Relaxed structures from a DFT study of C on Se's site in free-standing monolayer 1T-ZrSe2

They can include metastable forms and reference structures, such as a clean host or a free molecule. Learned potentials proposed many of the starting structures, and made any amorphous part.

A slab (CSe71Zr36, charge -1, net moment 1 μB), relaxed in rev-vdW-DF2:
108
Lattice="22.6628 0 0 -11.3314 19.6266 0 0 0 19" pbc="T T F"
Se 1.962 1.048 7.833
Se 20.7 1.047 7.833
Se 0 4.447 7.832
Se 5.69 1.07 7.931
Se 16.973 1.07 7.931
Se 11.331 4.345 7.93
Se 3.775 4.359 7.876
Se 7.563 4.352 7.916
Se 15.1 4.352 7.916
Se 18.888 4.359 7.876
Se 5.663 7.644 7.916
Se 9.442 7.632 7.906
Se 13.22 7.632 7.905
Se 17 7.644 7.915
Se -1.883 7.663 7.93
Se 1.884 7.663 7.931
Se 7.54 10.912 7.931
Se 11.331 10.905 7.906
Se 15.122 10.912 7.929
Se 9.431 14.172 7.917
Se 13.232 14.172 7.916
Se -7.525 17.435 7.932
Se 7.525 17.435 7.932
Se 11.331 17.448 7.876
Se 9.448 1.071 7.967
Se 13.215 1.071 7.967
Se -3.763 10.919 7.965
Se 0 10.919 7.986
Se 3.764 10.919 7.967
Se -5.647 14.181 7.966
Se -1.882 14.18 8.001
Se 1.883 14.179 8.002
Se 5.647 14.18 7.967
Se -3.765 17.439 7.987
Se 0 17.439 8.002
Se 3.765 17.439 7.988
Zr 3.731 0.025 9.508
Zr 18.931 0.026 9.508
Zr 0 0.236 9.529
Zr -1.684 3.154 9.528
Zr 1.684 3.154 9.528
Zr 5.586 3.27 9.465
Zr 9.422 3.269 9.519
Zr 13.241 3.269 9.519
Zr 17.077 3.271 9.465
Zr -3.736 6.474 9.463
Zr 0 6.491 9.507
Zr 3.737 6.474 9.463
Zr 7.532 6.529 9.477
Zr 11.332 6.536 9.484
Zr 15.131 6.529 9.477
Zr -5.653 9.795 9.518
Zr 5.652 9.796 9.521
Zr 9.436 9.817 9.484
Zr 13.226 9.817 9.483
Zr -7.562 13.104 9.519
Zr 7.563 13.104 9.521
Zr 11.332 13.109 9.478
Zr -9.483 16.424 9.464
Zr 9.483 16.423 9.465
Zr 7.532 0.012 9.565
Zr 11.332 0.008 9.573
Zr 15.132 0.012 9.565
Zr -1.888 9.788 9.563
Zr 1.888 9.788 9.564
Zr -3.784 13.08 9.571
Zr 0 13.076 9.589
Zr 3.784 13.08 9.574
Zr -5.688 16.368 9.566
Zr -1.897 16.36 9.589
Zr 1.896 16.36 9.589
Zr 5.688 16.368 9.566
C 0 2.181 10.273
Se 3.751 2.183 11.079
Se 7.535 2.209 11.097
Se 11.331 2.205 11.116
Se 15.128 2.209 11.097
Se 18.912 2.182 11.079
Se -1.877 5.429 11.078
Se 1.877 5.428 11.078
Se 5.652 5.443 11.066
Se 17.012 5.444 11.066
Se 9.438 5.467 11.079
Se 13.225 5.467 11.078
Se -3.792 8.691 11.095
Se 0 8.709 11.122
Se 3.791 8.691 11.096
Se 7.565 8.71 11.079
Se 11.332 8.723 11.067
Se 15.098 8.711 11.078
Se -5.686 11.982 11.115
Se 5.686 11.982 11.117
Se 9.459 11.99 11.079
Se 13.204 11.99 11.078
Se -7.589 15.268 11.096
Se 7.589 15.268 11.098
Se 11.332 15.281 11.067
Se -5.678 18.544 11.123
Se 5.679 18.544 11.124
Se -9.458 18.558 11.079
Se 9.457 18.558 11.079
Se -1.898 11.985 11.153
Se 1.897 11.985 11.154
Se -3.79 15.262 11.154
Se 0 15.266 11.168
Se 3.79 15.263 11.155
Se -1.892 18.549 11.154
Se 1.892 18.549 11.154

A slab (CSe71Zr36, charge -2), relaxed in rev-vdW-DF2:
108
Lattice="22.6628 0 0 -11.3314 19.6266 0 0 0 19" pbc="T T F"
Se 1.964 1.046 7.828
Se 20.699 1.046 7.828
Se 0.001 4.451 7.827
Se 5.691 1.069 7.935
Se 16.972 1.069 7.936
Se 11.332 4.347 7.947
Se 3.777 4.362 7.874
Se 7.566 4.355 7.926
Se 15.098 4.354 7.928
Se 18.886 4.362 7.874
Se 5.665 7.647 7.927
Se 9.442 7.633 7.925
Se 13.22 7.633 7.925
Se 16.998 7.646 7.928
Se -1.884 7.666 7.936
Se 1.883 7.667 7.936
Se 7.542 10.911 7.947
Se 11.331 10.904 7.925
Se 15.121 10.911 7.947
Se 9.431 14.168 7.927
Se 13.232 14.168 7.927
Se -7.523 17.434 7.935
Se 7.523 17.434 7.936
Se 11.331 17.443 7.873
Se 9.449 1.071 7.977
Se 13.214 1.072 7.977
Se -3.764 10.919 7.978
Se 0 10.919 7.996
Se 3.764 10.919 7.978
Se -5.646 14.179 7.978
Se -1.883 14.178 8.011
Se 1.883 14.178 8.011
Se 5.647 14.179 7.978
Se -3.765 17.439 7.994
Se 0.001 17.439 8.01
Se 3.765 17.439 7.996
Zr 3.728 0.027 9.505
Zr 18.932 0.028 9.508
Zr 0 0.239 9.522
Zr -1.683 3.154 9.52
Zr 1.683 3.155 9.522
Zr 5.582 3.27 9.463
Zr 9.42 3.268 9.531
Zr 13.241 3.268 9.533
Zr 17.078 3.274 9.464
Zr -3.735 6.474 9.466
Zr 0.002 6.49 9.508
Zr 3.74 6.475 9.464
Zr 7.533 6.528 9.493
Zr 11.332 6.535 9.502
Zr 15.13 6.53 9.493
Zr -5.653 9.797 9.532
Zr 5.653 9.798 9.532
Zr 9.436 9.817 9.504
Zr 13.226 9.818 9.504
Zr -7.562 13.106 9.533
Zr 7.562 13.106 9.534
Zr 11.331 13.11 9.493
Zr -9.483 16.425 9.464
Zr 9.484 16.426 9.464
Zr 7.531 0.013 9.572
Zr 11.332 0.008 9.58
Zr 15.132 0.014 9.573
Zr -1.889 9.788 9.573
Zr 1.888 9.788 9.573
Zr -3.785 13.081 9.582
Zr 0 13.075 9.596
Zr 3.784 13.082 9.583
Zr -5.688 16.371 9.572
Zr -1.897 16.36 9.595
Zr 1.897 16.361 9.596
Zr 5.689 16.37 9.572
C 0 2.183 10.267
Se 3.747 2.183 11.077
Se 7.528 2.21 11.101
Se 11.331 2.204 11.126
Se 15.134 2.21 11.102
Se 18.917 2.185 11.076
Se -1.876 5.424 11.077
Se 1.877 5.423 11.077
Se 5.646 5.441 11.071
Se 17.016 5.44 11.072
Se 9.435 5.465 11.093
Se 13.227 5.466 11.093
Se -3.79 8.686 11.103
Se 0 8.704 11.128
Se 3.79 8.686 11.103
Se 7.563 8.71 11.094
Se 11.331 8.723 11.085
Se 15.1 8.71 11.094
Se -5.686 11.983 11.127
Se 5.686 11.982 11.128
Se 9.459 11.994 11.094
Se 13.204 11.993 11.094
Se -7.592 15.273 11.102
Se 7.592 15.273 11.103
Se 11.332 15.288 11.071
Se -5.682 18.546 11.127
Se 5.683 18.546 11.128
Se -9.461 18.561 11.077
Se 9.462 18.561 11.077
Se -1.897 11.984 11.161
Se 1.897 11.984 11.162
Se -3.79 15.264 11.16
Se 0 15.266 11.173
Se 3.791 15.264 11.161
Se -1.894 18.549 11.16
Se 1.894 18.549 11.16
